Relaxed point defects in V2C (P-3m1)

Each is one defect in a periodic cell, named by the atoms that it adds and removes. Nearby atoms may have rearranged, and its site needn't be the most stable one. Unless it was free, the lattice is the bulk crystal's, which may come from another functional.

Pd in place of one V atom (C24PdV47), relaxed in r2SCAN:
72
Lattice="8.6306 4.9829 0 -8.6306 4.9829 0 28.7688 0 9.0043" pbc="T T T"
C 4.326 2.497 0.004
C -5.769 4.995 0.007
C -2.88 4.989 0.003
C 0.004 4.964 0.007
C 2.887 4.989 0.003
C 5.775 4.996 0.007
C -1.435 7.468 0.003
C 1.442 7.468 0.003
C 4.312 7.48 0.003
V 2.867 1.677 1.136
V -1.441 4.135 1.136
V 1.45 4.134 1.135
V 4.327 4.159 1.143
V 7.215 4.159 1.136
V 10.051 4.158 1.135
V 0.004 6.636 1.143
V 5.771 6.663 1.135
V 4.311 9.142 1.143
V 5.757 1.663 1.158
V 2.88 6.646 1.154
Pd 8.634 6.646 1.256
V 10.076 0.828 3.351
V 5.761 3.322 3.357
V 8.631 3.317 3.361
V 11.506 3.323 3.351
V 14.383 3.33 3.361
V 4.321 5.82 3.351
V 7.191 5.815 3.387
V 10.075 5.811 3.387
V 12.949 5.819 3.357
V 15.823 5.813 3.357
V 8.636 8.311 3.387
V 11.519 8.308 3.361
C 10.071 2.488 4.499
C 12.946 2.497 4.499
C 15.82 2.499 4.513
C 18.711 2.496 4.513
C 8.632 4.977 4.513
C 11.513 4.985 4.505
C 14.384 4.988 4.503
C 17.264 4.986 4.505
C 20.147 4.986 4.499
C 23.018 4.983 4.505
C 12.954 7.478 4.503
C 15.825 7.471 4.503
V 20.144 1.665 5.649
V 12.945 4.156 5.648
V 15.824 4.155 5.649
V 18.708 4.154 5.649
V 21.583 4.157 5.648
V 24.458 4.152 5.649
V 14.388 6.646 5.645
V 17.266 6.642 5.648
V 20.142 6.646 5.632
V 23.017 6.65 5.649
V 18.7 9.134 5.649
V 17.265 1.663 5.657
V 20.141 3.285 7.835
V 25.862 3.344 7.835
V 23.053 8.326 7.835
V 24.47 0.841 7.867
V 23.004 3.331 7.867
V 28.773 3.301 7.871
V 18.722 5.827 7.871
V 21.56 5.826 7.871
V 24.444 5.823 7.868
V 27.333 5.8 7.868
V 30.212 5.799 7.867
V 25.909 8.314 7.868
C 27.271 2.53 8.953
C 30.274 2.53 8.953
C 20.141 4.912 8.953
